Relaxed structures from a DFT study of these cases:
- pentakis(dimethylamido)tantalum adsorbed on a full inhibitor layer of acetic acid (bound by AcOH + OH* → C2H3O2* + H2O; 3.4 per nm²) on amorphous SiO2 with 4.1 OH per nm²
- the reaction O-H* + Ta(NMe2)5 → O-Ta(NMe2)4* + HNMe2 (Ta(NMe2)5 = pentakis(dimethylamido)tantalum) at a full inhibitor layer of acetic acid (bound by AcOH + OH* → C2H3O2* + H2O; 3.4 per nm²) on amorphous SiO2 with 4.1 OH per nm²
- the reaction [C2H3O2]* + Ta(NMe2)5 → NMe2* + [C2H3O2]Ta(NMe2)4 (Ta(NMe2)5 = pentakis(dimethylamido)tantalum) at a full inhibitor layer of acetic acid (bound by AcOH + OH* → C2H3O2* + H2O; 3.4 per nm²) on amorphous SiO2 with 4.1 OH per nm²
- pentakis(dimethylamido)tantalum adsorbed on a full inhibitor layer of acetic acid (bound by AcOH + OH* → C2H3O2* + H2O; 3.4 per nm²), less one molecule per cell, on amorphous SiO2 with 4.1 OH per nm²
- the reaction O-H* + Ta(NMe2)5 → O-Ta(NMe2)4* + HNMe2 (Ta(NMe2)5 = pentakis(dimethylamido)tantalum) at a full inhibitor layer of acetic acid (bound by AcOH + OH* → C2H3O2* + H2O; 3.4 per nm²), less one molecule per cell, on amorphous SiO2 with 4.1 OH per nm²
- the reaction [C2H3O2]* + Ta(NMe2)5 → NMe2* + [C2H3O2]Ta(NMe2)4 (Ta(NMe2)5 = pentakis(dimethylamido)tantalum) at a full inhibitor layer of acetic acid (bound by AcOH + OH* → C2H3O2* + H2O; 3.4 per nm²), less one molecule per cell, on amorphous SiO2 with 4.1 OH per nm²

They can include metastable forms and reference structures, such as a clean host or a free molecule. Learned potentials proposed many of the starting structures, and made any amorphous part.

A slab (C20H52N5O65Si29Ta), relaxed in r2SCAN+rVV10 with the first 34 atoms held:
172
Lattice="12.0481 0 0 -0.1842 12.0409 0 0 0 30" pbc="T T F"
H 6.495 8.504 6
H 1.397 2.37 6.221
H 5.891 4.253 6.189
H 11.44 11.547 6.236
O 0.269 11.591 6.618
O 0.771 2.226 6.933
O 8.161 3.645 7.092
H 10.633 4.226 7.212
Si 6.606 3.958 7.436
Si 6.571 8.685 7.449
Si 0.771 0.764 7.654
O 7.192 10.182 7.744
H 2.94 4.14 7.884
Si 9.444 3.98 8.027
O 5.941 2.668 8.148
O 7.549 7.546 8.092
O 5.076 8.57 8.086
O 2.237 0.405 8.21
O 6.488 5.182 8.481
O 9.145 0.083 8.704
O 11.695 0.874 8.784
O 9.067 5.368 8.81
O 3.884 10.753 8.875
O 9.703 2.679 8.951
Si 7.654 6.183 8.968
Si 7.948 10.878 9.001
Si 3.326 0.06 9.346
Si 10.2 1.178 9.301
Si 4.285 9.267 9.312
O 8.806 9.659 9.647
O 2.968 8.441 9.835
O 6.863 11.426 10.101
O 5.329 9.28 10.562
O 2.308 11.819 10.685
Si 3.007 4.292 9.33
O 3.01 5.887 9.477
O 4.475 1.16 9.658
Si 5.358 2.515 9.661
O 4.377 3.743 9.991
O 1.795 3.568 10.13
O 7.287 6.471 10.507
Si 2.846 7.023 10.582
O 6.536 2.628 10.786
O 10.35 1.106 10.905
Si 9.189 9.472 11.217
O 1.414 6.781 11.302
O 10.671 9.998 11.492
O 11.746 3.28 11.586
O 4.134 7.044 11.588
Si 1.32 3.305 11.662
O 9.009 7.956 11.73
Si 7.105 11.487 11.715
O 9.048 3.169 11.77
Si 10.467 2.365 11.932
Si 7.667 7.077 11.943
Si 4.978 8.405 11.925
Si 7.611 2.44 11.98
Si 1.99 0.284 12.131
O 7.952 0.866 12.056
O 8.158 10.346 12.095
O 1.97 1.915 12.213
O 0.298 11.814 12.293
O 6.415 7.951 12.524
O 1.774 4.566 12.601
Si 1.227 6.093 12.774
Si 11.427 10.604 12.785
O 5.876 11.34 12.769
O 4.033 9.252 12.919
O 7.983 5.887 12.974
O 2.745 11.583 13.216
O 0.251 9.363 13.335
O 10.739 1.807 13.423
O 11.756 6.056 13.367
O 7.065 2.8 13.474
H 5.703 4.845 13.727
O 1.961 7.213 13.708
O 10.356 11.226 13.86
Si 3.34 10.284 13.969
H 5.046 6.432 14.105
Si 1.149 8.475 14.351
Si 5.872 11.397 14.411
Si 10.257 0.675 14.453
O 9.251 4.177 14.48
C 5.213 5.43 14.503
Si 8.563 5.632 14.452
O 8.723 1.024 14.819
Si 7.381 1.924 14.817
H 4.249 5.002 14.771
O 9.693 6.744 14.839
O 6.178 0.86 14.948
Si 11.285 6.486 14.871
O 2.275 9.487 14.901
O 7.135 10.448 14.899
O 4.497 10.799 14.96
O 1.005 0.239 15.249
H 9.544 3.84 15.355
O 0.063 7.802 15.368
O 1.595 4.917 15.455
H 9.322 9.448 15.538
O 7.385 5.824 15.573
C 6.045 5.558 15.735
O 10.987 0.769 15.934
O 11.503 5.291 15.997
H 8.219 8.194 16.091
C 0.226 0.413 16.155
O 7.248 2.855 16.166
C 0.658 4.688 16.179
C 7.405 10.113 16.178
C 8.572 9.208 16.29
O 5.609 5.505 16.849
H 4.784 7.915 16.798
O 9.334 3.209 16.922
C 8.137 3.208 17.125
H 4.431 9.629 17.094
O 6.715 10.514 17.093
H 11.799 3.143 17.313
H 1.557 3.16 17.344
C 0.65 3.758 17.341
H 8.962 9.225 17.302
H 4.645 0.608 17.504
C 4.403 8.637 17.538
C 0.532 0.238 17.604
H 3.349 8.369 17.711
H 1.595 0.377 17.779
H 0.088 11.252 17.88
H 8.725 0.729 18.041
H 9.098 11.096 18.145
H 11.979 0.903 18.22
H 7.095 4.654 18.203
H 6.217 0.846 18.274
H 0.598 4.348 18.26
H 7.12 7.176 18.318
H 8.895 7.195 18.331
H 2.963 10.968 18.336
C 7.499 3.653 18.385
C 5.169 0.626 18.474
H 6.653 3.019 18.643
C 8.783 11.951 18.741
N 5.15 8.607 18.773
H 4.966 6.498 18.928
C 7.992 7.375 18.939
H 4.736 1.459 19.056
H 8.239 3.688 19.179
N 4.861 11.405 19.163
H 9.843 0.246 19.318
C 3.462 11.072 19.312
H 10.076 8.92 19.417
C 4.848 7.405 19.531
N 7.96 8.72 19.475
Ta 6.363 10.047 19.547
N 7.694 11.61 19.615
H 8.021 6.625 19.748
H 3.338 10.131 19.85
H 3.805 7.429 19.888
H 2.921 11.856 19.869
C 9.231 8.986 20.125
H 7.557 1.589 20.189
H 5.494 7.318 20.406
C 7.705 0.592 20.626
H 9.234 9.975 20.581
H 9.438 8.243 20.912
H 6.841 0.383 21.255
H 8.592 0.656 21.277
N 5.981 9.815 21.486
H 4.596 11.388 21.655
H 7.266 8.176 21.779
C 6.595 8.816 22.345
C 5.042 10.605 22.263
H 4.238 9.974 22.668
H 5.828 8.186 22.819
H 5.546 11.073 23.122
H 7.166 9.292 23.155

A slab (C20H52N5O65Si29Ta), relaxed in r2SCAN+rVV10 with the first 34 atoms held:
172
Lattice="12.0481 0 0 -0.1842 12.0409 0 0 0 30" pbc="T T F"
H 6.495 8.504 6
H 1.397 2.37 6.221
H 5.891 4.253 6.189
H 11.44 11.547 6.236
O 0.269 11.591 6.618
O 0.771 2.226 6.933
O 8.161 3.645 7.092
H 10.633 4.226 7.212
Si 6.606 3.958 7.436
Si 6.571 8.685 7.449
Si 0.771 0.764 7.654
O 7.192 10.182 7.744
H 2.94 4.14 7.884
Si 9.444 3.98 8.027
O 5.941 2.668 8.148
O 7.549 7.546 8.092
O 5.076 8.57 8.086
O 2.237 0.405 8.21
O 6.488 5.182 8.481
O 9.145 0.083 8.704
O 11.695 0.874 8.784
O 9.067 5.368 8.81
O 3.884 10.753 8.875
O 9.703 2.679 8.951
Si 7.654 6.183 8.968
Si 7.948 10.878 9.001
Si 3.326 0.06 9.346
Si 10.2 1.178 9.301
Si 4.285 9.267 9.312
O 8.806 9.659 9.647
O 2.968 8.441 9.835
O 6.863 11.426 10.101
O 5.329 9.28 10.562
O 2.308 11.819 10.685
Si 3.003 4.292 9.33
O 3.001 5.887 9.478
O 4.475 1.162 9.659
Si 5.357 2.517 9.662
O 4.374 3.745 9.99
O 1.791 3.569 10.131
O 7.297 6.464 10.513
Si 2.843 7.024 10.584
O 6.531 2.634 10.792
O 10.346 1.104 10.906
Si 9.193 9.472 11.215
O 1.411 6.787 11.308
O 10.679 9.993 11.478
O 11.741 3.279 11.585
O 4.135 7.04 11.585
Si 1.314 3.307 11.662
O 9.011 7.958 11.733
Si 7.106 11.485 11.713
O 9.046 3.168 11.774
Si 10.464 2.362 11.934
Si 4.976 8.403 11.922
Si 7.607 2.444 11.986
Si 7.668 7.079 11.95
Si 1.992 0.287 12.129
O 7.941 0.868 12.061
O 8.169 10.353 12.093
O 1.965 1.917 12.212
O 0.303 11.808 12.29
O 6.415 7.957 12.52
O 1.762 4.568 12.602
Si 1.221 6.096 12.779
Si 11.434 10.594 12.772
O 5.873 11.324 12.759
O 4.023 9.248 12.911
O 7.979 5.908 13.005
O 2.753 11.591 13.211
O 0.25 9.349 13.323
O 10.742 1.802 13.425
O 11.751 6.068 13.379
O 7.075 2.801 13.488
O 1.963 7.21 13.714
H 5.632 4.984 13.752
O 10.366 11.214 13.85
Si 3.339 10.287 13.959
H 5.111 6.583 14.262
Si 1.15 8.475 14.35
Si 5.877 11.38 14.4
Si 10.27 0.66 14.45
O 9.257 4.201 14.492
Si 8.561 5.653 14.485
C 5.198 5.543 14.581
O 8.735 0.998 14.815
Si 7.395 1.902 14.814
H 4.21 5.163 14.831
O 6.188 0.843 14.935
Si 11.284 6.497 14.886
O 9.693 6.766 14.872
O 2.269 9.498 14.892
O 7.152 10.437 14.877
O 4.5 10.788 14.952
O 1.029 0.221 15.231
H 9.566 3.847 15.352
O 0.069 7.812 15.379
O 1.6 4.927 15.452
O 7.395 5.824 15.619
H 9.347 9.523 15.557
C 6.064 5.495 15.795
O 11.009 0.728 15.928
O 11.51 5.295 16.005
C 0.244 0.343 16.138
O 7.282 2.808 16.183
C 0.662 4.679 16.168
C 7.415 10.184 16.177
H 4.526 8.727 16.34
H 8.379 8.335 16.434
C 8.652 9.392 16.383
O 9.386 3.111 16.903
O 5.678 5.253 16.9
C 8.192 3.137 17.125
O 6.67 10.576 17.051
H 11.808 3.087 17.243
H 1.566 3.119 17.284
C 0.653 3.709 17.298
H 5.838 7.973 17.277
C 4.797 8.298 17.316
H 9.091 9.666 17.339
H 4.262 11.69 17.442
H 4.179 7.4 17.459
C 0.532 0.067 17.576
H 2.745 9.879 17.597
H 5.236 1.211 17.677
H 1.605 0.077 17.751
H -0.032 11.108 17.808
C 4.663 0.416 18.182
H 0.009 0.767 18.225
H 0.591 4.266 18.236
H 9.23 11.843 18.218
H 7.762 0.444 18.266
C 7.606 3.585 18.413
N 4.601 9.24 18.394
H 3.716 0.879 18.51
H 6.551 3.348 18.491
H 7.713 4.671 18.456
H 8.488 7.098 18.513
C 3.193 9.535 18.543
C 8.572 0.055 18.886
H 2.633 8.637 18.852
H 6.222 6.346 19.019
H 8.183 3.155 19.23
H 9.051 8.656 19.151
H 3.032 10.309 19.295
N 5.206 11.904 19.3
C 8.402 7.808 19.354
H 8.931 0.871 19.535
Ta 6.09 10.067 19.516
N 7.038 8.232 19.555
N 7.933 10.976 19.675
H 6.278 1.701 19.863
C 6.23 7.056 19.856
H 5.199 7.337 20.068
H 8.795 7.285 20.242
C 5.662 0.896 20.281
H 9.907 10.451 20.274
H 4.73 1.362 20.638
H 6.63 6.526 20.734
C 8.908 10.66 20.695
H 6.19 0.487 21.143
H 3.768 11.124 21.201
H 8.607 9.787 21.274
N 5.451 9.879 21.395
H 9.034 11.502 21.396
C 4.239 10.472 21.933
H 6.959 8.559 22.034
H 3.518 9.693 22.222
C 6.093 9.084 22.428
H 5.396 8.339 22.838
H 4.456 11.062 22.834
H 6.418 9.718 23.265

A slab (C20H52N5O65Si29Ta), relaxed in r2SCAN+rVV10 with the first 34 atoms held:
172
Lattice="12.0481 0 0 -0.1842 12.0409 0 0 0 30" pbc="T T F"
H 6.495 8.504 6
H 1.397 2.37 6.221
H 5.891 4.253 6.189
H 11.44 11.547 6.236
O 0.269 11.591 6.618
O 0.771 2.226 6.933
O 8.161 3.645 7.092
H 10.633 4.226 7.212
Si 6.606 3.958 7.436
Si 6.571 8.685 7.449
Si 0.771 0.764 7.654
O 7.192 10.182 7.744
H 2.94 4.14 7.884
Si 9.444 3.98 8.027
O 5.941 2.668 8.148
O 7.549 7.546 8.092
O 5.076 8.57 8.086
O 2.237 0.405 8.21
O 6.488 5.182 8.481
O 9.145 0.083 8.704
O 11.695 0.874 8.784
O 9.067 5.368 8.81
O 3.884 10.753 8.875
O 9.703 2.679 8.951
Si 7.654 6.183 8.968
Si 7.948 10.878 9.001
Si 3.326 0.06 9.346
Si 10.2 1.178 9.301
Si 4.285 9.267 9.312
O 8.806 9.659 9.647
O 2.968 8.441 9.835
O 6.863 11.426 10.101
O 5.329 9.28 10.562
O 2.308 11.819 10.685
Si 3.004 4.295 9.331
O 2.997 5.89 9.478
O 4.473 1.163 9.659
Si 5.355 2.517 9.659
O 4.377 3.748 9.99
O 1.796 3.571 10.136
O 7.31 6.455 10.513
Si 2.844 7.026 10.586
O 6.537 2.632 10.777
O 10.343 1.109 10.907
Si 9.197 9.479 11.216
O 1.409 6.788 11.31
O 10.676 10.014 11.494
O 11.745 3.286 11.579
O 4.131 7.037 11.59
Si 1.319 3.308 11.666
O 9.025 7.961 11.729
Si 7.105 11.487 11.714
O 9.043 3.176 11.77
Si 10.463 2.374 11.925
Si 7.683 7.079 11.943
Si 4.981 8.398 11.925
Si 7.602 2.453 11.978
Si 1.997 0.284 12.135
O 7.93 0.875 12.073
O 8.171 10.358 12.093
O 1.97 1.917 12.216
O 0.305 11.817 12.309
O 6.425 7.949 12.493
O 1.764 4.569 12.613
Si 1.222 6.098 12.779
Si 11.417 10.619 12.796
O 5.874 11.31 12.758
O 4.021 9.247 12.905
O 8.008 5.903 12.992
O 2.753 11.585 13.223
O 10.738 1.825 13.417
O 11.759 6.053 13.397
O 0.223 9.371 13.363
O 7.049 2.837 13.465
O 1.95 7.219 13.718
O 10.342 11.258 13.86
Si 3.351 10.277 13.965
Si 10.236 0.708 14.449
H 5.014 5.011 14.377
Si 1.142 8.486 14.361
Si 5.881 11.38 14.398
O 9.281 4.171 14.525
Si 8.584 5.623 14.467
O 8.71 1.083 14.827
Si 7.342 1.944 14.798
O 6.157 0.858 14.9
Si 11.296 6.491 14.901
O 9.703 6.743 14.874
O 2.277 9.492 14.901
O 7.184 10.506 14.901
O 4.513 10.777 14.958
H 4.075 6.298 15.182
O 0.978 0.218 15.286
C 4.948 5.655 15.259
O 6.296 7.65 15.308
H 9.517 3.847 15.42
C 6.201 6.456 15.357
O 0.074 7.807 15.396
O 7.316 5.66 15.507
O 1.62 4.945 15.563
H 8.763 8.604 15.611
O 10.961 0.806 15.934
H 9.553 10.126 15.949
O 11.508 5.301 16.034
H 4.853 4.988 16.119
C 0.189 0.418 16.176
O 7.123 2.845 16.156
C 0.655 4.699 16.244
C 7.454 10.148 16.168
C 8.759 9.457 16.286
H 4.405 7.809 16.939
O 9.133 3.328 17.034
C 7.923 3.313 17.126
H 4.329 9.565 17.072
O 6.684 10.409 17.073
H 11.742 3.148 17.332
H 8.922 9.141 17.31
H 4.687 0.57 17.376
H 1.497 3.126 17.397
C 0.604 3.745 17.388
C 0.462 0.245 17.632
C 4.191 8.64 17.624
H 1.522 0.38 17.83
H 3.126 8.553 17.901
H 0.01 11.26 17.905
H 8.755 0.708 18.042
H 6.717 4.796 17.983
H 7.019 7.267 18.128
H 6.243 0.819 18.178
H 11.9 0.913 18.234
H 8.792 7.202 18.194
H 9.087 11.058 18.152
C 7.16 3.845 18.288
H 0.546 4.319 18.317
H 2.92 11.064 18.29
C 5.187 0.619 18.357
H 6.35 3.171 18.563
C 8.778 11.918 18.742
C 7.879 7.377 18.788
N 5.036 8.601 18.794
H 4.747 1.476 18.898
H 4.941 6.485 18.903
H 7.831 4.021 19.124
N 4.841 11.428 19.093
H 9.829 0.192 19.345
C 3.43 11.154 19.261
N 7.874 8.685 19.41
H 9.992 8.859 19.369
H 7.85 6.574 19.544
C 4.802 7.382 19.533
Ta 6.311 10.045 19.494
N 7.657 11.6 19.585
H 3.274 10.226 19.811
H 2.932 11.969 19.814
H 3.765 7.341 19.909
H 7.528 1.604 20.053
C 9.145 8.897 20.077
H 5.473 7.293 20.388
C 7.637 0.624 20.545
H 9.158 9.861 20.584
H 9.339 8.111 20.826
H 6.742 0.455 21.142
H 8.495 0.708 21.231
N 5.944 9.844 21.441
H 4.57 11.428 21.592
H 7.219 8.201 21.749
C 5.01 10.648 22.209
C 6.549 8.849 22.309
H 4.2 10.027 22.62
H 5.777 8.225 22.785
H 7.12 9.327 23.119
H 5.516 11.123 23.063

A slab (C10H22O65Si29), relaxed in r2SCAN+rVV10 with the first 34 atoms held:
126
Lattice="12.0481 0 0 -0.1842 12.0409 0 0 0 27.5" pbc="T T F"
H 6.495 8.504 6
H 1.397 2.37 6.221
H 5.891 4.253 6.189
H 11.44 11.547 6.235
O 0.269 11.591 6.618
O 0.771 2.226 6.933
O 8.161 3.645 7.092
H 10.633 4.226 7.212
Si 6.606 3.958 7.436
Si 6.571 8.685 7.449
Si 0.771 0.764 7.654
O 7.192 10.182 7.743
H 2.94 4.14 7.884
Si 9.444 3.98 8.027
O 5.941 2.668 8.148
O 7.549 7.546 8.092
O 5.076 8.57 8.086
O 2.237 0.405 8.21
O 6.488 5.182 8.481
O 9.145 0.083 8.704
O 11.695 0.874 8.784
O 9.067 5.368 8.81
O 3.884 10.753 8.875
O 9.703 2.679 8.951
Si 7.654 6.183 8.968
Si 7.948 10.878 9
Si 3.326 0.06 9.347
Si 10.2 1.178 9.301
Si 4.285 9.267 9.312
O 8.806 9.659 9.647
O 2.968 8.441 9.835
O 6.863 11.426 10.101
O 5.329 9.28 10.562
O 2.308 11.819 10.685
Si 3.004 4.297 9.329
O 3.002 5.891 9.474
O 4.473 1.164 9.659
Si 5.353 2.519 9.656
O 4.374 3.748 9.989
O 1.796 3.575 10.136
O 7.308 6.46 10.516
Si 2.844 7.025 10.584
O 6.543 2.647 10.761
O 10.337 1.104 10.908
Si 9.2 9.482 11.215
O 1.407 6.784 11.302
O 10.687 10.002 11.485
O 11.747 3.279 11.572
O 4.132 7.039 11.587
Si 1.32 3.308 11.666
O 9.013 7.969 11.733
Si 7.104 11.488 11.712
O 9.05 3.18 11.761
Si 10.464 2.372 11.922
Si 4.975 8.403 11.928
Si 7.602 2.469 11.965
Si 7.675 7.084 11.951
Si 2.001 0.285 12.136
O 7.904 0.886 12.075
O 8.19 10.377 12.091
O 1.974 1.919 12.214
O 0.307 11.819 12.302
O 6.413 7.948 12.52
O 1.754 4.572 12.613
O 5.873 11.27 12.744
Si 1.213 6.103 12.775
Si 11.419 10.62 12.785
O 4.009 9.245 12.906
O 7.994 5.921 13.014
O 2.755 11.587 13.225
O 10.736 1.833 13.42
O 7.057 2.88 13.444
O 11.748 6.068 13.39
O 0.223 9.378 13.366
O 1.948 7.225 13.707
H 5.388 5.281 13.821
O 10.336 11.259 13.842
Si 3.356 10.281 13.973
Si 10.224 0.705 14.438
Si 1.146 8.491 14.359
Si 5.885 11.385 14.385
Si 8.544 5.697 14.513
O 9.204 4.232 14.612
H 4.096 6.107 14.744
O 6.123 0.892 14.798
O 8.698 1.089 14.799
Si 7.329 1.951 14.755
C 5.055 5.601 14.811
Si 11.281 6.513 14.892
O 9.697 6.801 14.873
O 2.274 9.5 14.905
O 7.17 10.506 14.922
O 4.523 10.775 14.96
O 0.975 0.286 15.23
H 4.959 4.695 15.414
C 6.08 6.497 15.423
O 0.081 7.813 15.396
H 9.429 3.9 15.507
O 1.59 4.928 15.514
O 7.316 5.891 15.569
H 9.413 9.57 15.699
O 5.906 7.612 15.818
O 10.947 0.761 15.93
O 11.487 5.306 16.014
C 0.18 0.371 16.132
O 7.136 2.831 16.131
C 0.619 4.665 16.18
C 7.588 10.544 16.219
H 8.198 8.55 16.45
C 8.656 9.541 16.484
O 7.118 11.312 17.02
O 9.139 3.203 17.075
H 1.438 3.009 17.22
C 7.942 3.04 17.184
H 11.685 3.059 17.17
C 0.554 3.64 17.261
H 9.094 9.715 17.464
C 0.458 0.04 17.561
H 1.346 12.028 17.729
H -0.166 11.102 17.77
H 12.029 0.756 18.228
H 0.511 4.151 18.226
H 6.399 3.818 18.402
C 7.193 3.074 18.47
H 6.718 2.103 18.623
H 7.862 3.306 19.292

A slab (C20H52N5O65Si29Ta), relaxed in r2SCAN+rVV10 with the first 34 atoms held:
172
Lattice="12.0481 0 0 -0.1842 12.0409 0 0 0 30" pbc="T T F"
H 6.495 8.504 6
H 1.397 2.37 6.221
H 5.891 4.253 6.189
H 11.44 11.547 6.236
O 0.269 11.591 6.618
O 0.771 2.226 6.933
O 8.161 3.645 7.092
H 10.633 4.226 7.212
Si 6.606 3.958 7.436
Si 6.571 8.685 7.449
Si 0.771 0.764 7.654
O 7.192 10.182 7.744
H 2.94 4.14 7.884
Si 9.444 3.98 8.027
O 5.941 2.668 8.148
O 7.549 7.546 8.092
O 5.076 8.57 8.086
O 2.237 0.405 8.21
O 6.488 5.182 8.481
O 9.145 0.083 8.704
O 11.695 0.874 8.784
O 9.067 5.368 8.81
O 3.884 10.753 8.875
O 9.703 2.679 8.951
Si 7.654 6.183 8.968
Si 7.948 10.878 9.001
Si 3.326 0.06 9.346
Si 10.2 1.178 9.301
Si 4.285 9.267 9.312
O 8.806 9.659 9.647
O 2.968 8.441 9.835
O 6.863 11.426 10.101
O 5.329 9.28 10.562
O 2.308 11.819 10.685
Si 3.008 4.3 9.324
O 3.016 5.895 9.451
O 4.472 1.164 9.66
Si 5.353 2.52 9.657
O 4.373 3.748 9.99
O 1.797 3.586 10.133
O 7.332 6.436 10.532
Si 2.848 7.018 10.569
O 6.529 2.645 10.78
O 10.325 1.099 10.912
Si 9.207 9.47 11.214
O 1.406 6.763 11.269
O 10.693 9.999 11.496
O 11.749 3.27 11.558
O 4.133 7.028 11.576
O 9.04 3.187 11.729
Si 1.322 3.31 11.66
O 9.007 7.965 11.734
Si 7.112 11.474 11.707
Si 10.452 2.385 11.903
Si 4.971 8.398 11.914
Si 7.598 2.479 11.976
Si 7.674 7.065 11.983
Si 1.996 0.286 12.135
O 7.86 0.887 12.117
O 8.229 10.402 12.087
O 1.98 1.92 12.206
O 0.301 11.826 12.318
O 6.409 7.971 12.499
O 1.749 4.571 12.615
O 5.874 11.154 12.699
Si 1.203 6.106 12.75
Si 11.392 10.639 12.802
O 3.975 9.219 12.89
O 7.959 5.969 13.119
O 2.746 11.583 13.227
O 10.669 1.899 13.428
O 11.738 6.066 13.355
O 0.173 9.405 13.432
O 7.127 2.921 13.474
O 1.931 7.249 13.663
O 10.321 11.322 13.85
Si 3.341 10.263 13.958
Si 5.889 11.313 14.33
H 5.476 5.837 14.395
Si 1.125 8.484 14.366
Si 10.204 0.762 14.456
O 6.113 0.842 14.617
H 4.926 3.536 14.584
H 4.257 7.12 14.57
Si 8.256 6.109 14.743
Si 7.283 1.93 14.751
O 8.694 1.15 14.904
Si 11.255 6.499 14.857
O 9.72 6.879 14.851
O 2.259 9.498 14.903
O 7.207 10.519 14.921
O 4.526 10.738 14.933
C 5.041 6.561 15.082
O 1.059 0.675 15.153
O 7.313 7.399 15.263
O 0.108 7.755 15.408
O 1.61 4.986 15.526
H 4.289 2.248 15.585
C 4.654 3.279 15.609
O 8.14 4.831 15.605
C 6.045 7.52 15.653
O 10.999 0.815 15.914
O 11.465 5.238 15.931
H 4.552 6.049 15.911
H 3.868 3.939 15.961
H 8.943 9.062 15.966
C 0.274 0.549 16.057
C 0.621 4.678 16.149
O 6.913 2.634 16.195
C 7.503 10.631 16.245
O 5.735 8.381 16.445
C 5.841 3.323 16.511
C 8.743 9.897 16.632
H 9.576 10.605 16.578
O 6.852 11.332 16.982
H 1.473 3.036 17.199
H 11.721 3.082 17.204
C 0.59 3.668 17.253
C 0.612 0.075 17.434
H 9.079 2.911 17.382
H 8.824 1.175 17.54
H 8.196 4.781 17.45
H 8.353 7.031 17.547
H 0.047 11.097 17.546
H 1.69 0.067 17.571
O 5.812 3.92 17.585
H 8.648 9.566 17.664
H 6.693 6.55 17.947
C 9.029 2.094 18.099
H 0.117 0.687 18.187
H 0.59 4.2 18.208
H 10.191 5.733 18.245
H 5.79 1.171 18.29
H 4.072 1.618 18.262
C 7.725 6.521 18.281
N 8.174 5.121 18.438
H 10.024 1.962 18.561
H 4.312 6.398 18.627
C 4.927 1.382 18.918
H 3.905 4.689 18.862
C 9.563 5.158 18.932
H 9.967 4.154 19.021
N 8.019 2.298 19.115
H 7.806 7.039 19.234
H 7.723 0.218 19.334
C 4.241 5.59 19.37
H 4.672 0.46 19.458
Ta 6.706 3.76 19.652
N 5.179 2.472 19.844
C 7.981 1.091 19.945
H 9.58 5.633 19.914
N 5.52 5.375 20.036
H 3.477 5.891 20.1
H 3.111 2.709 20.209
H 5.805 7.466 20.187
H 8.967 0.905 20.393
H 7.254 1.184 20.751
C 4.063 2.62 20.756
C 5.838 6.562 20.809
H 9.406 3.197 21.006
H 6.828 6.485 21.257
H 3.976 1.745 21.415
H 4.179 3.507 21.377
N 7.487 3.91 21.491
H 5.104 6.708 21.615
C 8.84 3.534 21.87
H 9.368 4.382 22.327
H 5.729 4.552 22.46
H 8.826 2.725 22.615
C 6.744 4.245 22.696
H 7.232 5.056 23.253
H 6.695 3.375 23.366
